Relaxed structures from a DFT study of the aqueous cleavage of the Ge-Si bond of GeH(SiH3)2-SiH3 (a cluster model of SiGe) by water; 3 further explicit waters

They can include metastable forms and fragments. Learned potentials proposed many of the starting structures.

The reactants' complex (1 Ge, 18 H, 4 O and 3 Si atoms, singlet), relaxed in B3LYP-D4 in a continuum of water:
26
pbc="F F F"
Si 1.747 1.914 0.636
Ge -0.206 1.26 -0.58
Si -1.564 3.184 -0.995
Si 0.404 0.236 -2.653
O -1.966 -1.992 1.844
O -0.83 -2.803 -0.531
O 0.477 -1.04 2.67
O 1.65 -2.156 0.455
H 2.417 3.033 -0.078
H 2.712 0.79 0.75
H 1.389 2.377 2.002
H -1.021 0.256 0.259
H -2.796 2.816 -1.742
H -1.965 3.835 0.281
H -0.804 4.172 -1.806
H 1.387 -0.857 -2.435
H 1.025 1.252 -3.545
H -0.789 -0.325 -3.338
H -1.134 -1.612 2.223
H -2.544 -1.228 1.697
H -0.975 -3.755 -0.636
H -1.326 -2.553 0.289
H 0.992 -1.409 1.909
H 0.844 -1.469 3.457
H 2.069 -1.514 -0.137
H 0.806 -2.411 0.006

The products' complex (1 Ge, 18 H, 4 O and 3 Si atoms, singlet), relaxed in B3LYP-D4 in a continuum of water:
26
pbc="F F F"
Si -0.291 -1.882 0.536
Ge 0.582 -0.985 -1.516
Si 2.715 0.115 -1.422
Si 2.143 0.658 2.63
O -0.63 0.253 -2.147
O -3.195 0.93 0.614
O -3.212 -0.512 -1.727
O -0.912 2.214 -0.233
H -1.58 -2.572 0.27
H 0.671 -2.857 1.111
H -0.525 -0.793 1.517
H 0.561 -2.055 -2.628
H 3.747 -0.809 -0.888
H 3.106 0.549 -2.788
H 2.63 1.311 -0.545
H 1.602 0.186 3.929
H 2.387 -0.508 1.747
H 3.419 1.381 2.853
H -0.682 1.015 -1.517
H -3.022 0.334 1.358
H -3.266 0.338 -0.177
H -1.711 1.795 0.174
H -2.273 -0.296 -1.963
H -3.224 -1.473 -1.597
H -0.205 2.095 0.421
H 1.165 1.568 1.989

An intermediate (1 Ge, 18 H, 4 O and 3 Si atoms, singlet), relaxed in B3LYP-D4 in a continuum of water:
26
pbc="F F F"
Si -2.49 2.74 -0.422
Ge -1.577 0.526 -0.52
Si -1.103 -0.498 1.6
Si 1.943 1.969 0.827
O 1.108 -1.573 -1.71
O 0.031 0.653 -1.454
O -0.884 -3.207 -1.261
O 2.846 -1.57 0.231
H -2.419 3.377 -1.762
H -3.91 2.672 0.013
H -1.722 3.556 0.55
H -2.387 -0.408 -1.444
H -2.305 -1.241 2.066
H 0.027 -1.45 1.462
H -0.761 0.532 2.611
H 3.106 2.925 0.594
H 2.761 0.866 1.513
H 1.403 2.602 2.101
H 1.78 -1.618 -0.948
H 0.373 -2.242 -1.514
H 0.678 1.151 -0.841
H 0.65 -0.607 -1.638
H -1.682 -2.651 -1.285
H -0.874 -3.584 -0.366
H 2.772 -0.7 0.675
H 2.636 -2.218 0.923
